Relaxed surfaces of Fe5BeB2 (I4/mcm)

Miller indices refer to the conventional cell with roughly a = 5.5 Å, c = 10.0 Å. A slab's termination, or an adsorbate's site, needn't be the most stable one. Unless it was free, the lattice is the bulk crystal's, which may come from another functional.

A (001) slab (24 B, 12 Be and 60 Fe atoms, net moment 136.8 μB), relaxed in r2SCAN:
96
Lattice="7.7179 0 0 0 7.7179 0 0 0 29.0863" pbc="T T F"
Be 0 0 7.206
Be 3.859 0 7.206
Fe 1.929 0.541 8.184
Fe 4.434 1.929 8.176
Fe 7.143 1.929 8.176
Fe 1.929 3.279 8.173
Fe 5.788 4.438 8.173
Fe 0.575 5.789 8.176
Fe 3.284 5.789 8.176
Fe 5.788 7.177 8.184
B 5.788 1.026 9.53
B 1.027 1.932 9.522
B 2.832 1.932 9.522
B 5.788 2.844 9.54
B 1.929 4.874 9.54
B 4.886 5.786 9.522
B 6.691 5.786 9.522
B 1.929 6.692 9.53
Fe 0 0 9.602
Fe 3.859 0 9.602
Fe 0 3.859 9.564
Fe 3.859 3.859 9.564
Fe 1.929 0.635 11.003
Fe 4.494 1.935 11.007
Fe 7.083 1.935 11.007
Fe 1.929 3.219 11.013
Fe 5.788 4.499 11.013
Fe 0.635 5.783 11.007
Fe 3.224 5.783 11.007
Fe 5.788 7.082 11.003
Be 0 0 12.058
Be 3.859 0 12.058
Be 0 3.859 12.054
Be 3.859 3.859 12.054
Fe 5.788 0.626 13.108
Fe 0.627 1.93 13.109
Fe 3.232 1.93 13.109
Fe 5.788 3.232 13.106
Fe 1.929 4.485 13.106
Fe 4.486 5.788 13.109
Fe 7.091 5.788 13.109
Fe 1.929 7.092 13.108
Fe 0 0 14.546
Fe 3.859 0 14.546
B 1.929 1.013 14.543
B 4.872 1.929 14.543
B 6.704 1.929 14.543
B 1.929 2.846 14.543
Fe 0 3.859 14.54
Fe 3.859 3.859 14.54
B 5.788 4.872 14.543
B 1.014 5.788 14.543
B 2.845 5.788 14.543
B 5.788 6.705 14.543
Fe 5.788 0.626 15.98
Fe 0.627 1.929 15.978
Fe 3.232 1.929 15.978
Fe 5.788 3.233 15.979
Fe 1.929 4.484 15.979
Fe 4.486 5.789 15.978
Fe 7.091 5.789 15.978
Fe 1.929 7.091 15.98
Be 0 0 17.032
Be 3.859 0 17.032
Be 0 3.859 17.028
Be 3.859 3.859 17.028
Fe 1.929 0.64 18.073
Fe 4.494 1.924 18.079
Fe 7.083 1.924 18.079
Fe 1.929 3.224 18.084
Fe 5.788 4.494 18.084
Fe 0.635 5.794 18.079
Fe 3.224 5.794 18.079
Fe 5.788 7.078 18.073
Fe 0 0 19.522
Fe 3.859 0 19.522
B 5.788 1.015 19.546
Fe 0 3.859 19.484
Fe 3.859 3.859 19.484
B 1.929 6.703 19.546
B 1.027 1.927 19.564
B 2.832 1.927 19.564
B 5.788 2.833 19.556
B 1.929 4.885 19.556
B 4.886 5.791 19.564
B 6.691 5.791 19.564
Fe 1.929 0.58 20.913
Fe 4.434 1.93 20.911
Fe 7.143 1.93 20.911
Fe 1.929 3.318 20.902
Fe 5.788 4.4 20.902
Fe 0.575 5.788 20.911
Fe 3.284 5.788 20.911
Fe 5.788 7.138 20.913
Be 0 3.859 21.881
Be 3.859 3.859 21.881

A (001) slab (12 B, 6 Be and 30 Fe atoms, net moment 68.3 μB), relaxed in r2SCAN with the first 16 atoms held:
48
Lattice="5.4574 0 0 0 5.4574 0 0 0 28.0323" pbc="T T F"
Be 0 0 12.052
Be 2.729 2.729 12.052
Fe 1.809 0.92 13.106
Fe 4.538 1.809 13.106
Fe 0.92 3.648 13.106
Fe 3.648 4.538 13.106
Fe 0 0 14.543
B 3.378 0.65 14.543
B 0.65 2.079 14.543
Fe 2.729 2.729 14.543
B 4.808 3.378 14.543
B 2.079 4.808 14.543
Fe 1.809 0.92 15.98
Fe 4.538 1.809 15.98
Fe 0.92 3.648 15.98
Fe 3.648 4.538 15.98
Be 0 0 7.208
Be 2.729 2.729 7.208
Fe 3.684 0.955 8.168
Fe 0.955 1.773 8.168
Fe 4.502 3.684 8.168
Fe 1.773 4.502 8.168
B 2.085 0.644 9.523
B 4.814 2.085 9.523
B 0.644 3.372 9.523
B 3.372 4.814 9.523
Fe 0 0 9.604
Fe 2.729 2.729 9.604
Fe 3.644 0.915 11
Fe 0.915 1.813 11
Fe 4.542 3.644 11
Fe 1.813 4.542 11
Be 0 0 17.036
Be 2.729 2.729 17.036
Fe 3.638 0.91 18.079
Fe 0.91 1.819 18.079
Fe 4.548 3.638 18.079
Fe 1.819 4.548 18.079
Fe 0 0 19.524
Fe 2.729 2.729 19.524
B 2.085 0.643 19.561
B 4.814 2.085 19.561
B 0.643 3.372 19.561
B 3.372 4.814 19.561
Fe 3.688 0.96 20.912
Fe 0.96 1.769 20.912
Fe 4.498 3.688 20.912
Fe 1.769 4.498 20.912

A (112) slab (16 B, 8 Be and 40 Fe atoms, net moment 92 μB), relaxed in r2SCAN with the first 23 atoms held:
64
Lattice="6.3018 0 0 0 7.7179 0 0 0 25.7653" pbc="T T F"
B 4.558 1.929 10.996
Fe 6.256 0.629 11.149
Fe 6.256 3.23 11.149
Fe 2.418 1.929 11.412
Fe 3.939 0 11.795
Fe 3.939 3.859 11.795
Fe 5.46 5.788 12.178
Fe 1.621 4.488 12.44
Fe 1.621 7.089 12.44
B 3.32 5.788 12.594
Fe 4.69 1.929 13.172
Be 5.908 0 13.32
B 2.757 1.011 13.32
B 2.757 2.848 13.32
Be 5.908 3.859 13.32
Fe 0.825 1.929 13.468
B 2.195 5.788 14.046
Fe 3.893 4.488 14.2
Fe 3.893 7.089 14.2
Fe 0.055 5.788 14.463
Fe 1.576 0 14.845
Fe 1.576 3.859 14.845
Fe 3.097 1.929 15.228
Be 4.413 0.014 7.216
Be 4.413 3.845 7.216
B 1.19 1.08 7.285
Fe 3.096 1.929 7.341
B 1.19 2.779 7.285
Fe 5.565 1.929 7.539
Fe 2.303 4.46 8.035
B 0.644 5.788 8.028
Fe 2.303 7.117 8.035
Fe 4.656 5.788 8.394
Fe 0.008 3.91 8.632
Fe 0.008 7.666 8.632
Fe 1.47 1.929 9.227
Fe 3.983 0.61 9.389
Fe 3.983 3.249 9.389
B 5.675 1.929 9.584
Fe 0.73 5.788 10.156
Be 1.96 3.875 10.257
B 5.126 4.861 10.258
B 5.126 6.716 10.258
Be 1.96 7.702 10.257
Fe 3.181 5.788 10.43
Fe 5.568 0.649 15.515
Fe 5.568 3.21 15.515
B 0.969 1.929 15.695
Fe 2.329 5.788 16.211
Be 3.551 0.012 16.375
Be 3.551 3.847 16.375
B 0.404 4.859 16.386
B 0.404 6.718 16.386
Fe 4.776 5.788 16.455
Fe 1.524 0.598 17.22
Fe 1.524 3.261 17.22
B 6.165 1.929 17.299
Fe 3.956 1.929 17.539
Fe 5.501 3.888 17.903
Fe 5.501 7.689 17.903
Fe 0.821 5.788 18.269
Fe 3.185 4.593 18.466
Fe 3.185 6.984 18.466
B 4.974 5.788 18.656

A (213) slab (24 B, 12 Be and 60 Fe atoms, net moment 138.8 μB), relaxed in r2SCAN with the first 35 atoms held:
96
Lattice="6.3018 0 0 2.363 11.9721 0 0 0 25.4487" pbc="T T F"
Fe 1.576 5.908 10.512
Be 3.545 1.788 11.003
Fe 3.893 10.412 11.031
B 8.496 11.709 11.214
B 6.696 2.765 11.261
Fe 5.56 6.352 11.296
Fe 2.327 3.692 11.352
Fe 3.097 7.676 11.374
Fe 7.878 9.64 11.495
Fe 4.763 3.616 11.639
Fe 6.356 11.603 11.617
Fe 1.53 0.956 11.694
B 6.696 4.542 11.729
B 7.259 7.57 11.776
Be 3.545 5.52 11.987
Fe 5.56 8.867 11.959
Fe 5.515 1.399 12.479
Fe 1.53 5.903 12.998
Be 3.545 9.251 12.97
B 6.133 7.2 13.181
B 6.696 10.228 13.228
Fe 3.197 1.843 13.263
Fe 0.734 3.167 13.34
Fe 2.327 11.155 13.318
Fe 5.515 5.131 13.462
Fe 3.993 7.094 13.583
Fe 4.763 11.079 13.605
B 4.333 0.033 13.696
B 4.896 3.061 13.743
Fe 7.832 8.419 13.661
Fe 3.197 4.358 13.926
Be 1.182 1.011 13.954
Fe 5.515 8.862 14.445
Be 1.182 4.742 14.937
Fe 5.469 1.394 14.965
Be 8.344 10.801 7.069
Fe 6.295 7.579 7.235
B 4.517 8.711 7.335
Fe 1.683 3.35 7.425
B 5.12 11.808 7.386
Fe 5.44 4.725 7.508
Fe 3.967 6.699 7.575
Fe 4.669 0.623 7.652
B 2.721 1.516 7.677
Fe 2.334 8.627 7.721
Fe 6.223 10.025 7.728
Fe 0.844 0.632 7.841
B 3.293 4.681 7.791
Be 5.968 2.524 7.993
Fe 1.615 5.913 8.075
Fe 3.931 10.39 8.414
Fe 3.88 2.909 8.808
Be 5.908 6.306 9.052
B 2.216 4.255 9.244
B 2.75 7.269 9.28
Fe 7.922 10.833 9.323
Fe 4.673 8.192 9.436
Fe 3.054 0.198 9.458
Fe 1.593 2.181 9.537
Fe 6.341 4.137 9.64
Fe 3.904 5.449 9.728
Fe 7.122 8.124 9.694
B 0.95 0.076 9.832
B 2.76 9.063 9.763
Fe 5.563 1.415 9.985
Be 5.901 10.025 10.011
B 3.776 2.72 15.129
B 4.329 5.705 15.195
Fe 3.195 9.313 15.248
Fe 6.268 6.641 15.267
Fe 7.038 10.639 15.316
Fe 3.143 0.621 15.422
Fe 1.678 2.589 15.502
Fe 2.414 6.576 15.526
Fe 5.474 3.927 15.638
B 4.337 7.499 15.681
B 4.884 10.503 15.729
Be 7.479 8.462 15.902
Fe 3.198 11.828 15.928
Fe 3.164 4.373 16.544
Fe 5.464 8.848 16.888
Be 5.134 0.271 17.005
Fe 3.885 2.145 17.127
Fe 7.174 4.751 17.221
Fe 4.743 6.137 17.237
Fe 6.365 2.175 17.315
B 3.783 10.112 17.28
B 2.014 1.266 17.401
Fe 3.122 8.062 17.395
Fe 7.895 10.011 17.463
Fe 5.481 11.4 17.536
B 1.967 2.976 17.568
B 2.568 6.049 17.625
Fe 7.093 7.189 17.727
Be 5.058 3.968 17.884
Fe 3.085 11.837 18.297

A (102) slab (24 B, 12 Be and 60 Fe atoms, net moment 140 μB), relaxed in r2SCAN:
96
Lattice="5.4574 0 0 0 14.7789 0 0 0 24.2209" pbc="T T F"
B 3.454 0.47 7.138
B 2.003 7.86 7.138
Fe 1.677 5.742 7.183
Fe 3.781 13.131 7.183
Fe 4.511 2.292 7.396
Fe 0.947 9.681 7.396
Be 2.687 3.718 7.485
Be 2.77 11.108 7.485
Fe 0.034 0.043 7.552
Fe 5.424 7.432 7.552
Fe 4.483 5.115 7.685
B 3.357 6.925 7.655
Fe 0.975 12.504 7.685
B 2.1 14.314 7.655
Fe 1.945 1.633 8.07
Fe 3.513 9.022 8.07
Fe 0.893 3.737 8.884
B 0.578 5.862 8.933
Fe 4.565 11.126 8.884
B 4.879 13.251 8.933
Fe 3.686 0.267 9.245
Fe 1.771 7.656 9.245
Be 0.036 1.674 9.35
Fe 2.707 5.379 9.325
Be 5.421 9.064 9.35
Fe 2.751 12.769 9.325
Fe 3.651 3.052 9.485
Fe 1.806 10.441 9.485
B 4.784 4.891 9.798
Fe 4.492 7.028 9.79
B 0.674 12.28 9.798
Fe 0.966 14.417 9.79
B 2.075 3.834 10.727
B 3.383 11.223 10.727
Fe 1.813 1.712 10.775
Fe 3.644 9.102 10.775
Fe 0.913 5.665 11.027
Fe 4.545 13.054 11.027
Fe 0 3.357 11.183
Be 2.725 7.055 11.215
Fe 0 10.746 11.183
Be 2.732 14.444 11.215
Fe 4.543 1.057 11.364
Fe 0.915 8.446 11.364
B 3.382 2.881 11.614
Fe 3.639 5.005 11.622
B 2.075 10.27 11.614
Fe 1.818 12.395 11.622
B 0.653 1.822 12.607
Fe 4.547 7.087 12.599
B 4.804 9.211 12.607
Fe 0.911 14.476 12.599
Fe 1.814 3.646 12.857
Fe 3.643 11.035 12.857
Fe 2.729 1.346 13.038
Be 0.004 5.037 13.006
Fe 2.729 8.736 13.038
Be 5.454 12.427 13.006
Fe 1.816 6.428 13.194
Fe 3.641 13.817 13.194
Fe 4.542 2.991 13.446
Fe 0.916 10.38 13.446
B 4.803 0.869 13.494
B 0.654 8.259 13.494
Fe 3.694 5.064 14.431
B 3.402 7.201 14.423
Fe 1.763 12.454 14.431
B 2.055 14.591 14.423
Fe 0.923 1.651 14.736
Fe 4.535 9.041 14.736
Be 2.765 3.029 14.871
Fe 0.022 6.713 14.896
Be 2.692 10.418 14.871
Fe 5.435 14.103 14.896
Fe 0.957 4.436 14.976
Fe 4.5 11.826 14.976
Fe 3.621 0.966 15.337
B 2.151 6.23 15.288
Fe 1.836 8.355 15.337
B 3.307 13.62 15.288
Fe 4.673 3.07 16.151
Fe 0.784 10.46 16.151
Fe 3.703 6.978 16.536
Fe 1.754 14.367 16.536
B 4.829 5.167 16.566
B 0.629 12.557 16.566
Be 5.416 0.984 16.736
Fe 2.762 4.66 16.669
Be 0.042 8.374 16.736
Fe 2.695 12.049 16.669
Fe 1.782 2.411 16.825
Fe 3.675 9.8 16.825
Fe 1.052 6.35 17.038
Fe 4.405 13.74 17.038
B 0.725 4.233 17.083
B 4.732 11.622 17.083

A (101) slab (24 B, 12 Be and 60 Fe atoms, net moment 139.1 μB), relaxed in r2SCAN:
96
Lattice="5.4574 0 0 0 11.3608 0 0 0 28.4994" pbc="T T F"
Be 0.103 2.246 7.182
Fe 3.766 0.767 7.446
Fe 0.972 6.467 7.47
B 2.058 4.681 7.758
B 4.803 10.35 7.752
Fe 0.832 0.403 8.217
Fe 0.012 4.414 8.23
Fe 3.533 6.114 8.271
Fe 2.762 10.074 8.252
Fe 1.769 2.698 8.499
Fe 4.544 8.349 8.464
B 3.401 4.013 8.615
B 0.704 9.655 8.564
Fe 4.522 2.256 9.145
Fe 1.824 7.901 9.145
Be 2.712 0.87 9.446
Be 5.44 6.543 9.469
Fe 1.799 5.172 9.826
Fe 4.537 10.864 9.807
B 0.626 3.377 10.095
B 3.368 9.046 10.075
Fe 4.524 4.756 10.538
Fe 1.8 10.437 10.511
Fe 2.734 3.062 10.663
Fe 0.01 8.742 10.652
Fe 0.911 1.359 10.783
Fe 3.648 7.037 10.792
B 4.801 2.743 11.218
B 2.075 8.426 11.213
Fe 3.643 0.927 11.56
Fe 0.916 6.612 11.564
Be 2.731 5.246 11.876
Be 0.007 10.924 11.869
Fe 3.645 9.56 12.147
Fe 0.915 3.876 12.159
B 2.075 2.063 12.483
B 4.806 7.744 12.482
Fe 3.65 3.448 12.938
Fe 0.921 9.129 12.935
Fe 5.455 1.747 13.052
Fe 2.728 7.433 13.054
Fe 1.807 0.047 13.172
Fe 4.539 5.726 13.172
B 3.376 1.435 13.622
B 0.649 7.118 13.624
Fe 4.535 10.977 13.95
Fe 1.807 5.299 13.951
Be 2.727 9.613 14.246
Be 5.456 3.933 14.253
Fe 1.806 2.569 14.55
Fe 4.535 8.248 14.548
B 0.647 0.75 14.878
B 3.378 6.428 14.875
Fe 4.536 2.139 15.327
Fe 1.81 7.82 15.327
Fe 2.726 0.439 15.447
Fe 5.457 6.114 15.446
Fe 3.649 4.417 15.564
Fe 0.921 10.098 15.561
B 4.803 0.122 16.016
B 2.078 5.802 16.017
Fe 3.643 9.67 16.34
Fe 0.917 3.987 16.352
Be 2.736 2.622 16.63
Be 0.003 8.3 16.624
Fe 0.914 1.259 16.939
Fe 3.644 6.934 16.935
B 4.804 5.12 17.286
B 2.073 10.803 17.281
Fe 3.64 0.827 17.716
Fe 0.919 6.51 17.707
Fe 2.739 4.805 17.847
Fe 0.006 10.484 17.836
Fe 4.529 3.109 17.988
Fe 1.795 8.79 17.962
B 0.64 4.501 18.424
B 3.355 10.17 18.404
Fe 1.808 2.683 18.693
Fe 4.528 8.375 18.673
Be 2.711 7.003 19.03
Be 5.441 1.315 19.053
Fe 4.552 5.645 19.354
Fe 1.793 11.291 19.354
B 3.433 3.891 19.935
B 0.672 9.533 19.884
Fe 1.815 5.197 20.036
Fe 4.497 10.848 20
Fe 0.033 3.472 20.248
Fe 0.804 7.432 20.229
Fe 3.561 1.782 20.282
Fe 2.741 9.133 20.27
B 2.074 3.197 20.748
B 4.786 8.865 20.741
Fe 3.701 7.079 21.03
Fe 1.037 1.418 21.053
Be 2.832 11.3 21.317

A (110) slab (12 B, 6 Be and 30 Fe atoms, net moment 70.5 μB), relaxed in r2SCAN with the first 19 atoms held:
48
Lattice="6.3018 0 0 -1.5757 6.1016 0 0 0 25.3348" pbc="T T F"
B 3.545 4.576 10.547
Fe 2.318 0.645 10.929
Fe 0.045 2.405 10.929
Fe 0 0 11.558
Be 4.332 1.525 11.558
Fe 2.363 3.051 11.558
Be 0.394 4.576 11.558
Fe 4.681 3.696 12.186
Fe 2.408 5.456 12.186
B 1.182 1.525 12.568
Fe 5.551 1.377 13.487
Fe 3.114 1.674 13.487
Fe 0.842 3.434 13.487
B 2.982 3.85 13.487
B 4.107 5.303 13.487
Fe -0.055 5.719 13.487
B 1.182 1.525 14.406
Fe 4.681 3.696 14.788
Fe 2.408 5.456 14.788
Fe 4.61 3.751 7.16
Fe 2.479 5.401 7.16
Fe 0.06 0.078 7.647
Be 4.332 1.525 7.576
Fe 2.303 2.973 7.647
Be 0.394 4.576 7.576
Fe 2.424 0.563 8.439
Fe -0.061 2.487 8.439
B 3.545 4.576 8.699
Fe 4.798 0.391 9.606
B 0.63 0.813 9.604
B 1.733 2.238 9.604
Fe 3.866 2.659 9.606
Fe 1.608 4.409 9.606
Fe -0.821 4.744 9.606
Fe 0.02 0.026 15.392
Be 4.332 1.525 15.433
Fe 2.343 3.025 15.392
Be 0.394 4.576 15.433
Fe 2.374 0.602 16.236
Fe -0.011 2.449 16.236
B 3.545 4.576 16.334
Fe 4.889 0.366 17.324
Fe 3.776 2.684 17.324
Fe 1.655 4.327 17.324
Fe -0.868 4.825 17.324
B 0.641 0.827 17.372
B 1.722 2.224 17.372
B 3.545 4.576 18.089

A (114) slab (20 B, 10 Be and 50 Fe atoms, net moment 116.2 μB), relaxed in r2SCAN with the first 26 atoms held:
80
Lattice="7.7179 0 0 3.8589 9.1862 0 0 0 24.4243" pbc="T T F"
Fe 8.347 8.345 10.37
Fe 10.948 8.345 10.37
Fe 1.929 2.451 10.754
B 5.788 5.095 10.757
Fe 5.788 7.252 11.076
B 2.848 4.323 11.256
B 8.729 4.323 11.256
Fe 5.788 1.394 11.436
B 5.788 3.551 11.754
Fe 9.647 6.195 11.758
Fe 0.629 0.302 12.141
Fe 3.23 0.302 12.141
Fe 3.859 2.702 12.302
Fe 7.718 2.702 12.302
Be 3.859 7.295 12.302
Be 7.718 7.295 12.302
Fe 4.488 5.102 12.463
Fe 7.089 5.102 12.463
Fe 9.647 8.395 12.847
B 1.929 1.853 12.85
Fe 1.929 4.01 13.169
B 4.87 1.081 13.349
B 6.707 1.081 13.349
Fe 5.788 7.339 13.529
B 1.929 0.309 13.847
Fe 5.788 2.953 13.85
B 4.937 1.703 7.247
B 6.64 1.703 7.247
Fe 5.788 7.926 7.278
B 1.929 0.857 7.663
Fe 5.788 3.414 7.885
Fe 3.873 0.084 8.014
Fe 7.704 0.084 8.014
Be 3.868 4.647 8.102
Be 7.708 4.647 8.102
Fe 3.329 6.841 8.055
Fe 8.248 6.841 8.055
Fe 3.245 2.389 8.254
Fe 8.331 2.389 8.254
B 9.647 8.292 8.602
Fe 5.788 5.718 8.724
Fe 5.788 1.187 9.084
Fe 1.929 4.589 9.247
B 4.862 7.591 9.154
B 6.715 7.591 9.154
B 9.647 6.778 9.607
Fe 1.929 0.239 9.722
Fe 4.471 3.547 10.052
Fe 7.106 3.547 10.052
Be 3.846 1.35 10.216
Be 7.731 1.35 10.216
Fe 3.854 5.946 10.224
Fe 7.723 5.946 10.224
Fe 3.208 6.236 14.249
Fe 8.368 6.236 14.249
Be 3.851 4.05 14.382
Be 7.726 4.05 14.382
Fe 3.851 8.642 14.383
Fe 7.725 8.642 14.383
Fe 3.248 1.853 14.537
Fe 8.329 1.853 14.537
Fe 5.788 5.162 14.886
B 9.647 7.8 15.031
Fe 5.788 0.794 15.348
B 4.867 7.022 15.446
B 6.71 7.022 15.446
Fe 1.929 4.12 15.593
Fe 5.788 8.903 15.896
B 9.647 6.235 16.118
Fe 4.544 2.984 16.264
Fe 7.033 2.984 16.264
Be 3.834 0.776 16.486
Be 7.743 0.776 16.486
Fe 3.878 5.342 16.489
Fe 7.699 5.342 16.489
Fe 3.326 7.75 16.576
Fe 8.251 7.75 16.576
Fe 1.929 2.094 16.77
B 5.788 4.537 16.99
Fe 5.788 6.654 17.315

A (103) slab (16 B, 8 Be and 40 Fe atoms, net moment 93 μB), relaxed in r2SCAN with the first 23 atoms held:
64
Lattice="5.4574 0 0 -2.7287 9.5829 0 0 0 25.5691" pbc="T T F"
Fe -0.92 7.473 10.944
B 2.079 4.625 10.994
Fe 4.538 1.317 11.326
Fe 1.809 6.713 11.406
Be 2.729 8.806 11.366
B -0.65 3.404 11.737
Fe 1.809 0.557 11.788
Fe 2.729 2.849 12.075
B 0.65 2.294 12.413
Fe 3.648 5.142 12.362
Fe 0.92 8.569 12.744
Fe 0.92 4.382 12.825
Be 0 6.475 12.785
B 3.378 1.073 13.156
Fe -1.809 7.809 13.207
Fe 0 0.518 13.494
Fe 4.538 2.811 13.781
B -0.65 9.546 13.832
Fe 1.809 2.051 14.243
Be 2.729 4.144 14.203
Fe 1.809 6.238 14.163
Fe -0.92 5.478 14.625
B 2.079 8.325 14.575
Be 2.73 6.245 7.239
Fe -1.723 8.275 7.183
B 0.72 0.8 7.536
Fe 0.958 7.606 7.574
Fe 2.746 0.304 7.862
B 2.088 9.373 7.883
Fe 1.8 2.551 8.141
Be -0.042 3.938 8.488
Fe -0.948 6.019 8.565
Fe 4.67 1.768 8.676
Fe 1.725 5.257 8.949
B -0.602 8.068 8.916
Fe 2.726 7.544 9.253
Fe 0.951 0.197 9.559
B 0.65 6.945 9.581
Be 2.756 1.55 9.935
Fe 3.652 3.633 9.905
Fe 0.941 9.052 9.99
Fe 0.926 2.885 10.346
B 3.35 5.717 10.276
Fe -0.01 5.178 10.673
Fe -0.01 7.777 14.92
Fe 3.653 0.491 15.223
B 3.352 7.226 15.275
Be 0.031 1.821 15.631
Fe 0.93 3.906 15.575
Fe -1.817 9.314 15.679
Fe 3.687 3.175 16.008
B 0.647 6.013 15.992
Fe 2.729 5.414 16.328
Fe 1.743 7.703 16.615
B -0.602 4.902 16.673
Fe 1.94 1.603 16.893
Fe -0.974 6.947 17
Be -0.046 9.024 17.079
Fe 4.527 0.835 17.411
Fe 0.016 3.09 17.712
B 2.092 3.571 17.661
B 3.456 2.576 18.032
Fe 1.003 5.362 17.979
Fe 3.706 4.672 18.401

A (310) slab (24 B, 12 Be and 60 Fe atoms, net moment 139.1 μB), relaxed in r2SCAN:
96
Lattice="9.9642 0 0 -4.9821 8.6288 0 0 0 23.6728" pbc="T T F"
B 0 1.719 7.222
Fe 3.586 1.98 7.328
Fe 6.378 1.98 7.328
Fe 3.255 4.762 7.421
Fe 6.709 4.762 7.421
Be -2.561 6.979 7.435
Be 2.561 6.979 7.435
Fe 0 6.918 7.46
Fe 4.982 6.866 7.462
B 4.982 0.45 7.561
B 0 4.672 7.661
Fe -1.36 3.111 7.819
Fe 1.36 3.111 7.819
B 4.982 3.509 7.797
Fe 1.344 0.333 7.874
Fe 8.62 0.333 7.874
B 4.982 5.101 8.681
Fe -1.41 5.526 8.911
Fe 1.41 5.526 8.911
Fe -1.441 8.323 8.881
Fe 1.441 8.323 8.881
Fe 0 1.733 9.341
Be 2.471 1.716 9.266
Fe 4.982 1.736 9.264
Be 7.493 1.716 9.266
B 0 3.904 9.26
B 4.982 8.167 9.266
Fe -3.562 6.598 9.486
Fe 3.562 6.598 9.486
Fe 3.564 3.724 9.555
Fe 6.4 3.724 9.555
B 0 6.961 9.693
B 0 8.595 10.499
Fe 1.439 0.272 10.706
Fe 8.525 0.272 10.706
Fe -1.442 3.179 10.696
Fe 1.442 3.179 10.696
Be -2.485 5.19 10.941
Be 2.485 5.19 10.941
B 4.982 7.338 10.921
B 4.982 2.998 11.015
Fe 0 5.199 10.975
Fe 4.982 5.178 10.953
Fe 3.545 1.416 11.27
Fe 6.419 1.416 11.27
Fe -1.44 7.201 11.267
Fe 1.44 7.201 11.267
B 0 1.754 11.449
B 0 3.423 12.224
Fe 3.545 3.761 12.402
Fe 6.419 3.761 12.402
Fe -3.542 6.605 12.406
Fe 3.542 6.605 12.406
Fe 4.982 -0.001 12.72
B 4.982 2.179 12.658
Be -2.497 8.616 12.731
Be 2.497 8.616 12.731
Fe 4.982 8.607 12.698
B 0 6.469 12.751
Fe 1.442 1.998 12.977
Fe 8.522 1.998 12.977
Fe -1.439 4.905 12.967
Fe 1.439 4.905 12.967
B 4.982 5.211 13.174
B 4.982 6.845 13.98
Fe 3.564 1.453 14.118
Fe 6.4 1.453 14.118
Fe -1.42 7.208 14.187
Fe 1.42 7.208 14.187
Fe 0 3.444 14.331
B 0 1.273 14.413
Fe 4.982 3.441 14.409
Be 2.471 3.461 14.407
Be 7.493 3.461 14.407
B 0 5.639 14.407
Fe 3.541 5.483 14.792
Fe 6.423 5.483 14.792
Fe -3.572 8.28 14.762
Fe 3.572 8.28 14.762
B 4.982 0.076 14.992
Fe -1.344 4.844 15.799
Fe 1.344 4.844 15.799
B 4.982 1.668 15.876
Fe 1.36 2.066 15.854
Fe 8.604 2.066 15.854
B 0 0.506 16.012
B 4.982 4.728 16.112
Be -2.422 6.827 16.238
Be 2.422 6.827 16.238
Fe 0 6.941 16.211
Fe 4.982 6.888 16.213
Fe 3.255 0.415 16.252
Fe 6.709 0.415 16.252
Fe 3.586 3.197 16.345
Fe 6.378 3.197 16.345
B 0 3.459 16.45

A (211) slab (20 B, 10 Be and 50 Fe atoms, net moment 114.9 μB), relaxed in r2SCAN with the first 30 atoms held:
80
Lattice="6.3018 0 0 -0.7873 9.9327 0 0 0 25.7105" pbc="T T F"
Fe 4.763 6.415 10.683
Fe 6.256 0.473 10.954
Fe 3.893 3.773 10.981
Be 5.908 2.718 11.218
Fe 0.734 8.037 11.367
B 0.394 5.921 11.472
B 4.896 8.42 11.529
Fe 1.576 4.123 11.811
B 2.757 2.325 12.15
B 3.77 9.759 12.093
Fe 2.418 0.209 12.255
Be 3.545 5.529 12.404
Fe 5.56 4.474 12.641
Fe 3.197 7.773 12.668
Fe 4.69 1.831 12.939
Fe 5.515 6.934 12.996
Fe 0.825 2.105 13.054
Fe 1.53 6.095 13.325
Fe 5.469 9.395 13.352
Be 1.182 8.34 13.589
Fe 3.097 3.726 13.738
B 2.757 1.611 13.843
B 0.957 4.11 13.899
Fe 3.151 9.745 14.182
B -0.168 5.448 14.464
B 4.333 7.947 14.52
Fe 3.993 5.832 14.625
Be 5.908 1.218 14.774
Fe 1.621 0.163 15.012
Fe 5.56 3.463 15.038
Fe 3.997 2.815 7.131
B 5.062 0.975 7.506
B -0.219 8.458 7.481
Be 5.933 4.299 7.591
Fe 4.085 8.881 7.563
Fe 1.528 2.99 7.993
Fe 5.638 6.528 8.016
Fe 0.708 0.48 8.158
Fe 1.614 5.577 8.164
Fe 3.188 0.839 8.357
Fe 1.488 8.122 8.555
Fe 3.99 4.761 8.671
Be 3.523 6.994 8.7
Fe 5.47 2.433 8.95
B 5.118 0.307 9.163
B 3.323 2.807 9.156
Fe 5.503 8.436 9.49
B 2.202 4.138 9.688
B 0.442 6.638 9.766
Fe 0.081 4.535 9.858
Be 1.168 9.84 10.013
Fe 1.633 2.152 10.323
Fe 3.176 8.752 10.267
Fe 2.341 6.135 10.521
Fe 3.94 1.317 10.644
Fe -0.045 7.44 15.309
Fe 1.574 2.613 15.361
Fe 2.38 7.736 15.476
Fe 3.877 1.777 15.664
Fe 1.55 5.119 15.723
Be 3.547 4.017 15.978
Fe 4.654 9.333 16.133
B 4.279 7.22 16.216
B 2.512 9.74 16.351
Fe 5.518 5.43 16.494
B 0.385 3.627 16.805
B 2.215 1.112 16.919
Fe 0.185 1.46 17.158
Fe 0.658 9.072 17.226
Be 1.187 6.86 17.297
Fe 3.223 5.73 17.428
Fe 2.287 3.08 17.648
Fe 4.804 3.453 17.799
Fe 3.106 8.253 17.811
Fe 4.145 1.024 17.913
Fe 5.368 7.329 17.973
Fe 0.599 4.98 18.427
Be 5.058 9.521 18.402
B 0.394 2.995 18.454
B 4.923 5.394 18.502
